Relaxed surfaces of KGdHfO4 (P-421m)

Miller indices refer to the conventional cell with roughly a = 5.7 Å, c = 13.1 Å. A slab's termination, or an adsorbate's site, needn't be the most stable one. Unless it was free, the lattice is the bulk crystal's, which may come from another functional.

A (001) slab with K4 beyond the crystal's formula (Gd8Hf8K12O32), relaxed in r2SCAN:
60
Lattice="5.6733 0 0 0 11.3466 0 0 0 31.076" pbc="T T F"
K 4.156 6.852 7.56
K 1.52 10.171 7.56
K 1.36 1.607 10.076
K 4.311 4.071 10.082
K 1.351 7.047 10.134
K 4.323 9.965 10.13
O 4.117 6.851 10.411
O 1.558 10.176 10.406
O 4.062 1.302 10.498
O 1.609 4.366 10.503
Hf 4.216 7.039 12.304
Hf 1.457 9.986 12.297
Hf 4.203 1.376 12.376
Hf 1.469 4.292 12.382
O 0.001 8.514 12.407
O 5.672 2.832 12.471
O 2.836 8.514 12.798
O 2.837 2.833 12.924
O 0.007 5.685 12.869
O 5.666 11.335 12.867
O 2.848 5.685 13.112
O 2.824 11.335 13.115
Gd 1.259 7.277 14.23
Gd 4.415 9.76 14.243
Gd 1.247 1.565 14.269
Gd 4.424 4.093 14.256
O 4.643 1.785 14.797
O 1.03 3.871 14.781
O 4.628 7.489 14.751
O 1.043 9.548 14.769
O 1.792 1.021 16.326
O 3.867 4.64 16.296
O 1.806 6.726 16.28
O 3.879 10.309 16.308
Gd 4.096 1.233 16.847
Gd 1.588 4.417 16.821
Gd 4.084 6.945 16.808
Gd 1.578 10.097 16.834
O 0.012 2.826 17.965
O 5.661 8.522 17.962
O 2.844 2.825 18.208
O 0 5.677 18.153
O 2.83 8.522 18.21
O 5.672 11.343 18.279
O 2.835 5.678 18.606
Hf 4.306 4.218 18.695
Hf 1.366 7.134 18.701
O 2.838 11.343 18.67
Hf 1.38 1.471 18.772
Hf 4.294 9.871 18.78
O 4.445 4.144 20.574
O 1.225 7.208 20.579
O 1.28 1.66 20.665
O 4.394 9.682 20.672
K 4.188 1.463 20.943
K 1.487 9.892 20.947
K 1.475 4.439 20.995
K 4.197 6.903 21.001
K 1.319 1.658 23.517
K 4.357 9.687 23.517

A (001) slab with K2 beyond the crystal's formula (Gd8Hf8K10O32, net moment 2 μB), relaxed in r2SCAN:
58
Lattice="8.0233 0 0 0 8.0233 0 0 0 31.076" pbc="T T F"
K 6.012 7.604 7.733
K 4.012 2.089 10.008
K 8.021 2.091 9.996
K 0.181 5.942 10.13
K 3.825 5.94 10.132
O 6.014 7.78 10.369
O 2 0.252 10.469
O 2.002 3.807 10.51
O 6.016 4.277 10.469
Hf 2.001 0.075 12.345
Hf 6.015 4.079 12.344
Hf 6.014 7.965 12.274
O 6.013 1.999 12.425
Hf 2.001 3.95 12.4
O 2.001 6.029 12.451
O 4.021 0.002 12.84
O 8.006 0.002 12.845
O 4.014 4.019 12.886
O 8.013 4.019 12.892
O 2.002 2.005 13.142
O 6.014 6.036 13.087
Gd 4.253 1.994 14.245
Gd 3.783 6.039 14.246
Gd 7.777 1.994 14.25
Gd 0.218 6.039 14.254
O 6.013 0.529 14.775
O 6.012 3.46 14.78
O 2.004 4.569 14.772
O 2.003 7.501 14.772
O 0.549 2.01 16.296
O 3.485 2.008 16.301
O 4.536 6.023 16.305
O 7.464 6.022 16.305
Gd 2.018 0.251 16.827
Gd 2.018 3.772 16.819
Gd 5.996 4.236 16.829
Gd 5.996 7.804 16.834
O 2.007 6.021 17.932
O 5.999 2.011 17.992
O 4.009 0.017 18.237
O 8.017 0.011 18.19
O 4.009 4.003 18.231
O 8.017 4.01 18.185
O 2.012 2.011 18.65
O 6.006 6.021 18.627
Hf 7.957 2.011 18.732
Hf 0.062 6.021 18.676
Hf 3.935 6.021 18.731
Hf 4.068 2.011 18.802
O 7.759 2.011 20.608
O 0.205 6.02 20.566
O 3.758 6.021 20.607
O 4.253 2.013 20.707
K 6.095 4.2 20.946
K 6.093 7.844 20.943
K 1.92 0.008 21.072
K 1.923 4.016 21.078
K 4.431 2.008 23.343
